Relaxed structures from a DFT study of the etch step (*Si)2GeF2 → the surface without it + GeF2(g) (GeF2 leaving; once the site has reacted with 1 F2) on Si0.5Ge0.5(100)-(2×1), with one F on each dimer atom

They can include metastable forms and reference structures, such as a clean host or a free molecule. Learned potentials proposed many of the starting structures, and made any amorphous part.

A slab (F8Ge27H16Si28), relaxed in r2SCAN+rVV10 with the first 32 atoms held:
79
Lattice="11.0667 0 0 0 11.0667 0 0 0 25" pbc="T T F"
H 3.598 0.842 6.015
H 9.121 0.841 6.005
H 4.704 1.916 6.021
H 10.257 1.954 6.036
H 0.807 3.582 6.037
H 6.372 3.599 6.016
H 1.93 4.685 6.029
H 7.483 4.721 6.046
H 9.133 6.326 6.044
H 3.584 6.371 6
H 4.724 7.489 6.036
H 10.237 7.505 6.044
H 0.831 9.102 6.049
H 6.342 9.119 6.042
H 1.928 10.234 6.016
H 7.467 10.225 6.018
Ge 2.767 0 6.959
Ge 8.3 0 6.959
Si 0 2.767 6.959
Ge 5.533 2.767 6.959
Ge 2.767 5.533 6.959
Si 8.3 5.533 6.959
Si 0 8.3 6.959
Si 5.533 8.3 6.959
Si 1.383 1.383 8.343
Ge 6.917 1.383 8.343
Si 4.15 4.15 8.343
Ge 9.683 4.15 8.343
Si 1.383 6.917 8.343
Si 6.917 6.917 8.343
Ge 4.15 9.683 8.343
Ge 9.683 9.683 8.343
Si 5.522 0.007 9.709
Si 2.731 2.801 9.671
Si 0.069 5.494 9.684
Ge 5.554 5.526 9.725
Si 8.25 8.311 9.682
Ge 0.004 0.025 9.761
Ge 8.323 2.753 9.805
Ge 2.748 8.283 9.76
Ge 9.683 6.884 10.929
Ge 4.104 1.403 11.027
Si 1.385 4.111 11.119
Si 6.953 4.197 11.118
Si 1.369 9.683 11.105
Ge 6.876 9.701 11.125
Si 9.707 1.365 11.204
Ge 4.199 6.923 11.207
Ge 5.536 2.806 12.421
Si 8.337 5.62 12.402
Ge 10.983 8.273 12.405
Si 2.738 11.058 12.404
Si 0.035 2.722 12.523
Ge 2.77 5.489 12.567
Si 5.575 8.331 12.626
Ge 8.315 11.033 12.617
Ge 9.683 4.188 13.796
Si 4.095 9.763 13.848
Si 1.334 1.233 13.856
Ge 1.326 6.934 13.885
Si 7.254 7.151 13.853
Si 9.461 9.345 13.898
Ge 6.839 1.417 13.961
Ge 4.277 4.197 13.998
Si 4.991 0.452 15.122
Ge 3.241 2.192 15.121
Ge 7.79 3.378 15.093
Si 6.222 5.306 15.105
Ge 2.2 8.869 15.058
Si 0.271 10.439 15.052
Si 11.026 5.532 15.202
F 0.891 4.586 16.074
F 10.109 6.372 16.193
F 11.025 10.892 16.548
F 5.346 0.03 16.619
F 5.837 5.664 16.609
F 8.292 3.035 16.729
F 2.628 8.475 16.703
F 2.833 2.487 16.785
